Relaxed structures from a DFT study of these cases:
- an O vacancy with added H near the interface of orthorhombic Hf0.5Zr0.5O2(100) on amorphous SiO2
- an O vacancy near the interface of orthorhombic Hf0.5Zr0.5O2(100) on amorphous SiO2

They can include metastable forms and reference structures, such as a clean host or a free molecule. Learned potentials proposed many of the starting structures, and made any amorphous part.

A periodic cell (HHf25O173Si37Zr25, charge -1), relaxed in r2SCAN:
261
Lattice="11.3069 0 0 0.0483 11.343 0 0 0 25.8547" pbc="T T T"
O 11.195 10.259 0.034
O 2.879 5.998 0.149
O 6.734 1.051 0.153
O 4.945 7.644 0.227
O 7.267 8.834 0.244
O 9.31 1.859 0.261
O 0.353 6.772 0.3
O 4.883 4.108 0.391
O 2.453 10.916 0.376
Zr 9.114 4.109 0.944
Zr 2.423 1.839 0.956
Hf 1.098 4.968 0.957
Hf 3.558 9.297 1.077
Zr 11.298 8.593 1.191
Zr 4.646 5.829 1.296
Zr 6.839 10.684 1.285
Hf 10.467 0.603 1.443
Hf 5.913 2.768 1.355
Hf 8.232 7.389 1.393
O 8.806 10.732 1.732
O 4.254 1.585 1.77
O 10.918 3.671 1.82
O 6.601 6.186 1.843
O 1.865 8.432 1.873
O 7.691 3.309 2.42
O 2.027 3.406 2.429
O 5.317 10.076 2.406
O 0.943 1.082 2.468
O 8.899 5.6 2.573
O 9.911 7.918 2.552
O 6.484 1.016 2.738
O 3.198 5.577 2.653
O 4.162 7.908 2.661
O 11.041 10.228 2.69
O 0.697 6.116 2.921
O 7.485 8.674 2.949
O 5.289 4.028 2.989
O 3.011 10.71 3.029
O 9.788 1.611 3.106
Zr 4.599 0.504 3.631
Zr 0.265 2.846 3.627
Zr 2.427 7.325 3.633
Zr 7.066 5.11 3.653
Zr 9.276 9.69 3.735
Hf 7.95 1.806 4.027
Hf 3.43 4.076 4.022
Hf 10.308 6.295 4.019
Hf 5.655 8.587 3.971
Hf 1.259 10.88 4
O 3.487 1.984 4.443
O 10.33 4.231 4.507
O 5.827 6.524 4.454
O 1.245 8.789 4.493
O 8.089 11.093 4.511
O 5.064 10.335 5.033
O 0.506 1.284 5.055
O 7.297 3.551 5.056
O 2.755 5.811 5.119
O 9.575 8.087 5.052
O 1.677 3.558 5.219
O 8.476 5.823 5.216
O 6.186 1.291 5.324
O 3.951 8.077 5.267
O 10.725 10.38 5.288
O 4.685 4.247 5.705
O 0.188 6.518 5.709
O 6.97 8.806 5.661
O 2.473 11.077 5.725
O 9.168 2.002 5.761
Zr 2.31 1.808 6.306
Zr 9.108 4.076 6.313
Zr 4.583 6.34 6.298
Zr 0.08 8.629 6.296
Zr 6.855 10.89 6.305
Hf 10.372 0.632 6.65
Hf 8.126 7.424 6.6
Hf 3.649 9.676 6.632
Hf 5.859 2.872 6.673
Hf 1.368 5.135 6.666
O 6.436 6.231 7.103
O 1.932 8.535 7.124
O 8.697 10.812 7.148
O 4.144 1.72 7.155
O 10.949 3.974 7.167
O 9.9 7.949 7.639
O 0.845 1.132 7.658
O 7.631 3.43 7.723
O 3.148 5.66 7.692
O 5.411 10.221 7.656
O 8.777 5.689 7.848
O 1.993 3.402 7.905
O 4.282 7.973 7.875
O 11.054 10.227 7.87
O 6.519 1.17 7.971
O 0.753 6.269 8.346
O 7.518 8.554 8.316
O 9.764 1.747 8.434
O 5.245 3.961 8.409
O 3.059 10.795 8.39
Zr 6.951 5.212 8.948
Zr 2.519 7.424 8.905
Zr 9.212 9.746 8.914
Zr 4.745 0.642 8.999
Zr 0.188 2.893 8.981
Hf 10.206 6.408 9.193
Hf 1.231 10.857 9.209
Hf 3.424 4.035 9.348
Hf 5.713 8.696 9.299
Hf 7.916 1.943 9.367
O 5.689 6.592 9.692
O 1.252 8.8 9.671
O 10.289 4.354 9.812
O 3.522 1.994 9.885
O 8.21 11.267 9.871
O 0.55 1.206 10.224
O 9.619 8.151 10.226
O 2.728 5.829 10.271
O 5.171 10.441 10.257
O 7.286 3.71 10.425
O 8.423 5.988 10.438
O 10.718 10.372 10.422
O 6.17 1.446 10.647
O 1.592 3.558 10.562
O 3.898 8.192 10.569
O 7.056 8.948 10.917
O 11.325 6.565 11.023
O 4.628 4.286 11.074
O 9.133 2.208 11.153
O 2.348 10.906 11.188
Zr 0.162 8.644 11.45
Zr 4.454 6.389 11.483
Zr 2.201 1.629 11.594
Zr 9.045 4.277 11.553
Hf 10.133 0.512 11.689
Zr 6.816 10.977 11.654
Hf 1.204 5.232 11.904
Hf 8.279 7.607 11.859
Hf 5.81 3.01 12.204
O 6.401 6.457 12.167
O 1.832 8.307 12.343
Hf 3.407 9.518 12.325
O 10.892 3.945 12.49
O 8.578 11.045 12.465
O 4.018 1.484 12.69
O 2.968 5.89 12.862
O 9.91 8.408 12.879
O 8.814 5.888 13.037
O 5.161 10.521 13.062
O 11.054 10.621 13.087
Si 0.347 2.572 13.173
O 1.939 3.407 13.165
O 7.43 3.9 13.222
O 4.629 7.817 13.202
O 6.419 1.286 13.252
H 1.582 1.166 13.361
O 7.301 8.392 13.521
Si 6.128 7.329 13.574
Si 4.992 0.663 13.737
O 4.625 3.706 13.719
O 0.726 5.982 13.754
Si 10.367 9.49 14.037
Si 7.809 5.221 14.156
O 2.756 9.95 14.186
Si 2.196 6.216 14.334
Si 3.149 3.64 14.351
O 6.518 6.135 14.639
O 11.092 2.53 14.674
O 0.315 8.854 14.827
O 2.759 4.964 15.197
O 2.509 7.529 15.197
Si 1.893 9.033 15.182
O 9.215 9.716 15.159
O 4.797 0.787 15.355
O 2.884 2.434 15.411
O 8.671 5.005 15.509
O 0.347 0.277 15.986
Si 11.081 1.776 16.08
Si 4.11 1.925 16.32
O 9.504 7.396 16.413
O 9.52 1.654 16.501
O 5.066 3.233 16.558
Si 9.223 8.987 16.62
Si 9.414 5.81 16.712
O 1.812 9.6 16.727
O 10.826 5.072 17.018
O 0.566 2.684 17.17
Si 0.55 10.514 17.169
O 7.515 3.095 17.344
O 7.795 9.171 17.425
O 10.463 9.683 17.427
O 3.672 1.456 17.825
Si 8.749 2.191 17.804
Si 6.059 3.608 17.772
Si 11.133 3.835 18.033
O 8.669 5.612 18.124
O 6.125 5.179 18.192
O 0.779 0.035 18.519
O 8.186 0.926 18.624
O 9.799 3.108 18.645
Si 7.086 8.933 18.89
Si 7.376 5.837 19.028
O 5.58 2.741 19.054
O 5.466 9.046 19.162
Si 4.248 1.86 19.307
O 0.725 4.327 19.265
O 7.351 7.41 19.325
O 1.294 6.898 19.664
O 7.762 10.001 19.9
Si 8.463 0.082 19.966
O 0.593 9.377 20.048
Si 0.318 10.951 19.991
O 4.664 0.52 20.089
O 10.068 11.198 20.178
Si 1.185 5.424 20.331
O 3.309 2.672 20.374
O 7.506 5.085 20.449
O 3.101 8.715 20.417
Si 1.563 8.225 20.558
Si 4.707 8.791 20.595
O 2.65 5.103 20.906
O 1.002 0.44 21.146
O 7.97 0.958 21.207
O 5.1 4.375 21.203
O 5.216 7.446 21.346
Si 3.587 3.912 21.418
O 0.2 5.503 21.625
Si 4.684 0.169 21.676
Si 6.599 4.636 21.707
O 5.091 9.947 21.67
O 1.063 7.926 22.075
O 7.231 3.282 22.293
O 3.271 0.407 22.365
Si 7.234 1.682 22.412
O 5.737 1.085 22.491
Si 1.703 0.651 22.57
O 6.509 5.784 22.849
Si 0.461 6.596 22.807
Si 5.47 7.029 22.895
O 3.386 3.668 23.015
O 1.407 2.133 23.151
O 4.091 6.679 23.643
O 10.41 6.741 23.665
O 6.165 8.235 23.746
O 1.238 10.919 23.679
O 8.071 1.376 23.768
O 1.626 6.196 23.837
Si 2.522 2.852 24.13
Si 2.826 6.94 24.66
O 3.32 1.73 24.958
O 2.661 8.469 25.154
Si 7.927 1.886 25.274
Si 10.2 6.431 25.263
Si 5.877 8.677 25.258
Si 1.145 11.093 25.269
O 1.88 3.584 25.481
O 10.694 4.786 25.521
O 7.442 3.391 25.629
O 5.206 10.101 25.641
O 0.597 1.22 25.787
O 8.647 5.888 25.806
O 9.691 7.976 25.847

A periodic cell (HHf25O173Si37Zr25, charge +3), relaxed in r2SCAN:
261
Lattice="11.3069 0 0 0.0483 11.343 0 0 0 25.8547" pbc="T T T"
O 11.176 10.288 0.028
O 6.735 1.07 0.145
O 2.863 6.01 0.12
O 4.946 7.665 0.199
O 9.306 1.88 0.289
O 0.338 6.77 0.284
O 7.265 8.846 0.25
O 4.87 4.104 0.404
O 2.441 10.917 0.359
Zr 2.438 1.84 0.928
Zr 9.117 4.111 0.919
Hf 1.092 4.966 0.896
Hf 3.546 9.273 0.974
Zr 11.289 8.602 1.145
Zr 4.639 5.849 1.238
Zr 6.83 10.699 1.248
Hf 5.928 2.772 1.339
Hf 10.473 0.609 1.422
Hf 8.233 7.394 1.365
O 8.8 10.74 1.743
O 4.261 1.597 1.787
O 10.921 3.702 1.835
O 6.589 6.193 1.842
O 1.858 8.451 1.862
O 7.699 3.326 2.425
O 2.042 3.414 2.447
O 5.325 10.11 2.403
O 0.934 1.101 2.481
O 9.912 7.931 2.53
O 3.23 5.599 2.644
O 8.898 5.611 2.583
O 4.169 7.934 2.627
O 6.507 1.032 2.739
O 11.05 10.232 2.68
O 0.71 6.143 2.939
O 5.301 4.01 3.02
O 7.488 8.668 2.963
O 9.8 1.621 3.124
O 3.01 10.754 3.071
Zr 4.607 0.522 3.597
Zr 0.275 2.862 3.594
Zr 7.055 5.119 3.615
Zr 2.425 7.342 3.569
Zr 9.265 9.706 3.679
Hf 5.644 8.608 3.921
Hf 7.965 1.818 3.998
Hf 3.436 4.089 3.99
Hf 10.307 6.313 3.983
Hf 1.254 10.901 3.973
O 3.5 1.994 4.498
O 10.345 4.249 4.536
O 5.824 6.542 4.468
O 1.251 8.806 4.5
O 8.094 11.105 4.528
O 9.584 8.102 5.04
O 5.068 10.348 5.032
O 0.517 1.305 5.091
O 7.318 3.561 5.065
O 2.76 5.827 5.113
O 1.677 3.577 5.236
O 8.464 5.842 5.222
O 3.946 8.099 5.25
O 6.175 1.303 5.333
O 10.704 10.406 5.274
O 4.7 4.264 5.722
O 0.169 6.526 5.738
O 6.968 8.823 5.672
O 9.179 2.018 5.794
O 2.453 11.094 5.762
Zr 4.588 6.359 6.234
Zr 0.086 8.649 6.229
Zr 2.323 1.819 6.268
Zr 9.127 4.096 6.263
Zr 6.867 10.891 6.253
Hf 8.125 7.442 6.549
Hf 10.4 0.64 6.608
Hf 5.894 2.892 6.62
Hf 1.373 5.155 6.628
Hf 3.653 9.685 6.582
O 6.438 6.261 7.129
O 1.936 8.531 7.116
O 4.145 1.785 7.241
O 10.952 3.985 7.232
O 8.698 10.87 7.185
O 9.885 7.998 7.636
O 0.843 1.16 7.737
O 7.655 3.446 7.73
O 3.162 5.656 7.68
O 5.396 10.252 7.654
O 11.092 10.239 7.837
O 2.015 3.396 7.908
O 8.805 5.702 7.861
O 4.281 7.997 7.877
O 6.557 1.156 7.972
O 7.506 8.591 8.336
O 5.308 3.966 8.418
O 0.76 6.296 8.388
O 3.046 10.818 8.404
O 9.792 1.766 8.512
Zr 2.49 7.495 8.84
Zr 9.246 9.761 8.839
Zr 4.758 0.608 8.911
Zr 0.192 2.891 8.931
Zr 6.963 5.261 8.895
Hf 3.487 4.065 9.213
Hf 10.182 6.512 9.16
Hf 1.22 10.903 9.215
Hf 7.91 1.97 9.31
Hf 5.707 8.692 9.276
O 5.668 6.609 9.728
O 1.251 8.862 9.688
O 10.553 4.479 9.984
O 8.317 11.306 10.039
O 3.595 1.928 10.076
O 2.751 5.809 10.177
O 9.547 8.214 10.226
O 5.124 10.445 10.258
O 10.704 10.43 10.35
O 7.347 3.735 10.405
O 8.445 5.994 10.425
O 0.583 1.275 10.456
O 1.71 3.492 10.494
O 6.22 1.47 10.609
O 3.854 8.172 10.614
O 4.651 4.298 11.029
O 11.282 6.718 11.027
O 6.957 8.939 10.982
O 9.193 2.29 11.204
O 2.388 10.943 11.208
Hf 1.136 5.209 11.377
Zr 0.083 8.761 11.445
Zr 2.282 1.645 11.515
Zr 9.071 4.34 11.545
Zr 4.421 6.348 11.46
Hf 9.755 0.416 11.583
Zr 6.645 10.941 11.684
Hf 8.192 7.6 11.874
Hf 5.982 3.054 12.027
O 6.355 6.319 12.174
Hf 3.362 9.437 12.292
O 1.732 8.388 12.359
O 11.003 4.136 12.528
O 8.328 11.112 12.645
O 2.429 5.894 12.773
O 9.782 8.497 12.829
O 8.814 5.86 13.039
O 10.893 10.713 13.01
O 5.953 1.244 13.074
O 7.52 3.813 13.215
O 5.126 10.347 13.171
O 1.932 3.219 13.334
O 4.521 7.559 13.256
O 3.271 0.816 13.389
O 4.526 3.273 13.402
Si 6.062 7.139 13.616
O 7.198 8.243 13.564
H 2.704 0.129 13.878
Si 4.846 0.44 13.938
Si 0.437 3.762 13.915
Si 10.229 9.572 14.012
Si 7.86 5.14 14.193
O 2.689 9.867 14.228
Si 3.291 3.477 14.365
Si 2.182 5.995 14.423
O 11.038 2.511 14.581
O 0.756 5.175 14.632
O 6.497 5.94 14.649
O 0.197 8.879 14.707
O 3.292 4.967 14.987
O 9.096 9.742 15.142
O 2.245 7.399 15.151
Si 1.743 8.954 15.18
O 4.853 0.682 15.533
O 2.973 2.42 15.538
O 8.778 4.971 15.5
O 0.319 0.295 15.929
Si 11.036 1.79 16.058
O 9.448 7.41 16.38
O 9.489 1.69 16.472
Si 4.18 1.875 16.478
O 5.147 3.174 16.601
Si 9.124 8.997 16.614
O 1.668 9.544 16.696
Si 9.412 5.835 16.761
O 0.56 2.762 17.048
O 10.83 5.139 17.109
Si 0.458 10.534 17.154
O 7.556 3.115 17.425
O 7.711 9.16 17.418
O 10.366 9.724 17.378
Si 8.781 2.184 17.845
O 3.687 1.433 17.946
Si 6.093 3.6 17.858
Si 11.168 3.85 18.049
O 8.618 5.616 18.123
O 6.101 5.174 18.244
O 0.674 0.09 18.472
O 8.273 0.885 18.627
O 9.869 3.078 18.656
Si 7.054 8.934 18.917
O 5.61 2.718 19.118
Si 7.354 5.845 19.076
O 5.442 9.051 19.19
O 0.819 4.282 19.25
O 7.343 7.417 19.35
Si 4.285 1.845 19.426
O 1.306 6.873 19.633
O 0.652 9.381 19.92
O 7.767 9.994 19.901
Si 8.493 0.057 19.996
Si 0.328 10.946 19.978
O 4.718 0.506 20.181
Si 1.216 5.408 20.322
O 10.087 11.149 20.27
O 3.33 2.664 20.455
O 7.527 5.075 20.479
Si 1.555 8.213 20.518
O 3.1 8.679 20.453
Si 4.701 8.764 20.627
O 2.672 5.119 20.932
O 1.085 0.413 21.101
O 7.966 0.967 21.195
O 5.122 4.386 21.225
O 5.238 7.409 21.341
Si 3.611 3.937 21.456
O 0.197 5.484 21.591
Si 6.622 4.622 21.74
O 5.086 9.896 21.728
Si 4.721 0.123 21.762
O 0.982 7.944 22.019
O 7.226 3.259 22.329
O 3.304 0.387 22.437
Si 7.257 1.659 22.431
Si 1.73 0.639 22.549
O 5.786 1.016 22.586
Si 0.426 6.6 22.755
O 6.53 5.765 22.887
Si 5.494 7.011 22.888
O 1.437 2.124 23.135
O 3.409 3.707 23.057
O 4.103 6.687 23.64
O 10.384 6.723 23.638
O 6.199 8.221 23.733
O 1.213 10.927 23.661
O 8.133 1.369 23.776
O 1.602 6.223 23.794
Si 2.535 2.852 24.114
Si 2.813 6.936 24.607
O 3.335 1.744 24.973
O 2.644 8.466 25.131
Si 10.188 6.431 25.228
Si 5.897 8.686 25.223
Si 1.131 11.11 25.242
Si 7.941 1.895 25.261
O 1.875 3.579 25.475
O 10.686 4.779 25.503
O 7.444 3.398 25.631
O 5.215 10.109 25.615
O 0.599 1.234 25.794
O 8.644 5.891 25.807
O 9.683 7.981 25.821

A periodic cell (HHf25O173Si37Zr25, charge +3), relaxed in r2SCAN:
261
Lattice="11.3069 0 0 0.0483 11.343 0 0 0 25.8547" pbc="T T T"
O 11.178 10.266 0.044
O 2.866 5.993 0.124
O 6.732 1.046 0.15
O 4.948 7.639 0.198
O 9.301 1.852 0.283
O 0.336 6.752 0.297
O 7.263 8.824 0.253
O 4.865 4.079 0.416
O 2.443 10.899 0.374
Zr 2.436 1.822 0.934
Zr 9.114 4.09 0.921
Hf 1.09 4.945 0.901
Hf 3.546 9.249 0.981
Zr 4.636 5.828 1.246
Zr 11.284 8.58 1.163
Hf 5.924 2.746 1.349
Zr 6.824 10.675 1.257
Hf 10.464 0.587 1.432
Hf 8.228 7.373 1.372
O 4.257 1.571 1.797
O 10.918 3.673 1.836
O 6.587 6.168 1.848
O 8.794 10.716 1.755
O 1.855 8.43 1.87
O 7.695 3.3 2.432
O 2.037 3.39 2.45
O 5.316 10.086 2.41
O 0.927 1.074 2.496
O 9.904 7.906 2.543
O 8.896 5.584 2.581
O 4.167 7.905 2.628
O 6.502 1.004 2.749
O 3.225 5.573 2.651
O 11.039 10.21 2.697
O 0.705 6.117 2.945
O 5.296 3.98 3.031
O 7.48 8.647 2.97
O 9.792 1.596 3.133
O 3 10.725 3.093
Zr 4.596 0.498 3.608
Zr 0.267 2.833 3.599
Zr 7.053 5.091 3.617
Zr 2.42 7.318 3.576
Zr 9.258 9.678 3.694
Hf 5.636 8.585 3.928
Hf 7.958 1.789 4.009
Hf 3.429 4.059 3.994
Hf 10.301 6.284 3.987
Hf 1.242 10.874 3.991
O 3.481 1.965 4.503
O 10.329 4.215 4.536
O 5.818 6.516 4.471
O 1.236 8.774 4.508
O 8.091 11.078 4.55
O 9.576 8.071 5.047
O 5.06 10.323 5.044
O 0.499 1.279 5.113
O 7.311 3.532 5.074
O 2.753 5.797 5.121
O 1.666 3.549 5.236
O 8.454 5.813 5.216
O 3.936 8.073 5.246
O 6.169 1.276 5.343
O 10.695 10.373 5.304
O 4.692 4.234 5.728
O 0.155 6.489 5.745
O 6.958 8.797 5.681
O 9.163 1.978 5.813
O 2.435 11.066 5.777
Zr 4.585 6.33 6.23
Zr 0.078 8.611 6.248
Zr 2.298 1.795 6.277
Zr 9.117 4.063 6.263
Zr 6.856 10.866 6.269
Hf 8.119 7.41 6.548
Hf 10.38 0.603 6.642
Hf 5.886 2.866 6.629
Hf 1.371 5.122 6.633
Hf 3.639 9.656 6.585
O 6.428 6.224 7.128
O 1.935 8.485 7.116
O 4.139 1.744 7.217
O 10.944 3.945 7.222
O 8.681 10.825 7.23
O 9.873 7.959 7.641
O 7.644 3.418 7.747
O 3.163 5.628 7.696
O 5.382 10.223 7.664
O 0.83 1.126 7.773
O 8.788 5.67 7.84
O 2.003 3.374 7.916
O 4.288 7.965 7.868
O 11.07 10.199 7.877
O 6.55 1.124 7.99
O 7.501 8.547 8.343
O 5.287 3.928 8.432
O 0.762 6.254 8.381
O 3.025 10.775 8.409
O 9.766 1.714 8.53
Zr 2.515 7.442 8.837
Zr 4.72 0.609 8.893
Zr 0.167 2.873 8.946
Zr 6.951 5.237 8.901
Zr 9.229 9.701 8.87
Hf 10.186 6.407 9.137
Hf 3.471 4.041 9.242
Hf 1.207 10.871 9.242
Hf 7.895 1.964 9.337
Hf 5.694 8.67 9.277
O 5.663 6.59 9.726
O 1.265 8.806 9.669
O 10.386 4.379 9.889
O 3.506 1.911 9.997
O 8.334 11.292 10.148
O 2.748 5.799 10.222
O 9.605 8.113 10.211
O 5.114 10.439 10.255
O 7.308 3.725 10.424
O 8.41 5.988 10.419
O 10.709 10.333 10.405
O 0.447 1.255 10.523
O 1.663 3.499 10.522
O 6.152 1.466 10.594
O 3.874 8.17 10.619
O 7.018 8.985 10.941
O 4.62 4.277 11.063
O 11.316 6.553 11.052
O 9.116 2.265 11.226
O 2.309 10.902 11.183
Zr 0.135 8.592 11.385
Hf 9.897 0.458 11.542
Zr 2.284 1.605 11.542
Zr 9.058 4.337 11.531
Zr 4.451 6.374 11.489
Hf 1.277 5.164 11.558
Zr 6.584 10.987 11.602
Hf 8.231 7.63 11.858
Hf 5.976 3.079 12.092
O 6.394 6.4 12.177
O 1.748 8.328 12.38
Hf 3.34 9.483 12.354
O 10.973 4.035 12.479
O 8.323 11.181 12.738
O 2.654 5.93 12.831
O 9.835 8.655 12.773
O 8.861 5.921 13.023
O 3.471 1.075 13.053
O 6.076 1.282 13.113
O 5.136 10.419 13.093
O 7.539 3.886 13.213
O 10.831 10.98 13.162
O 1.956 3.348 13.295
O 4.576 7.653 13.267
O 4.649 3.484 13.546
O 7.258 8.333 13.539
Si 6.111 7.237 13.614
H 8.27 11.215 13.704
Si 4.798 0.534 13.831
Si 0.425 3.8 13.886
Si 10.307 9.671 14.005
Si 7.894 5.213 14.175
O 2.772 9.843 14.24
Si 3.309 3.524 14.387
O 0.712 5.322 14.394
Si 2.217 6.045 14.446
O 11.108 2.572 14.642
O 6.559 6.045 14.652
O 0.261 8.957 14.676
O 3.166 4.952 15.137
O 9.136 9.797 15.123
O 2.252 7.424 15.205
Si 1.8 8.995 15.198
O 4.803 0.687 15.444
O 2.938 2.395 15.472
O 8.818 5.001 15.471
O 0.353 0.32 15.962
Si 11.083 1.812 16.095
O 9.479 7.441 16.348
Si 4.143 1.849 16.42
O 9.52 1.708 16.465
O 5.108 3.156 16.561
Si 9.147 9.025 16.595
Si 9.441 5.864 16.733
O 1.695 9.565 16.717
O 0.586 2.77 17.112
O 10.859 5.155 17.074
Si 0.485 10.551 17.172
O 7.534 3.101 17.361
O 7.721 9.179 17.38
O 10.385 9.742 17.369
Si 8.775 2.206 17.818
Si 6.071 3.587 17.801
O 3.67 1.415 17.901
Si 11.162 3.881 18.058
O 8.63 5.637 18.083
O 6.104 5.164 18.18
O 0.693 0.088 18.502
O 8.274 0.909 18.611
O 9.836 3.13 18.632
Si 7.049 8.945 18.878
Si 7.346 5.844 19.02
O 5.591 2.716 19.07
O 5.44 9.071 19.169
O 0.789 4.317 19.269
O 7.319 7.418 19.289
Si 4.265 1.843 19.381
O 1.331 6.893 19.655
O 7.774 9.997 19.86
Si 8.482 0.069 19.976
O 0.621 9.377 19.953
Si 0.317 10.946 19.997
O 4.696 0.512 20.153
Si 1.216 5.429 20.341
O 10.075 11.171 20.262
O 3.315 2.667 20.416
O 7.509 5.082 20.428
Si 1.564 8.233 20.54
O 3.099 8.732 20.454
Si 4.705 8.794 20.613
O 2.666 5.111 20.949
O 1.062 0.409 21.127
O 7.937 0.958 21.181
O 5.119 4.366 21.204
O 5.222 7.431 21.328
Si 3.607 3.918 21.442
O 0.19 5.508 21.601
Si 4.714 0.144 21.738
Si 6.62 4.627 21.701
O 5.116 9.923 21.708
O 1.012 7.952 22.048
O 7.251 3.276 22.294
O 3.298 0.378 22.425
Si 7.246 1.677 22.413
Si 1.726 0.626 22.565
O 5.759 1.067 22.557
O 6.527 5.774 22.844
Si 0.433 6.61 22.772
Si 5.486 7.014 22.87
O 3.416 3.673 23.043
O 1.433 2.109 23.153
O 4.102 6.675 23.631
O 10.39 6.729 23.653
O 6.19 8.216 23.728
O 1.222 10.908 23.677
O 8.107 1.373 23.764
O 1.603 6.206 23.807
Si 2.542 2.836 24.118
Si 2.819 6.919 24.611
O 3.338 1.728 24.98
O 2.65 8.448 25.136
Si 10.188 6.417 25.239
Si 5.894 8.666 25.225
Si 7.931 1.875 25.26
Si 1.133 11.089 25.258
O 1.881 3.564 25.477
O 10.684 4.763 25.507
O 7.438 3.377 25.64
O 5.212 10.087 25.624
O 0.598 1.213 25.807
O 8.642 5.873 25.81
O 9.681 7.964 25.837
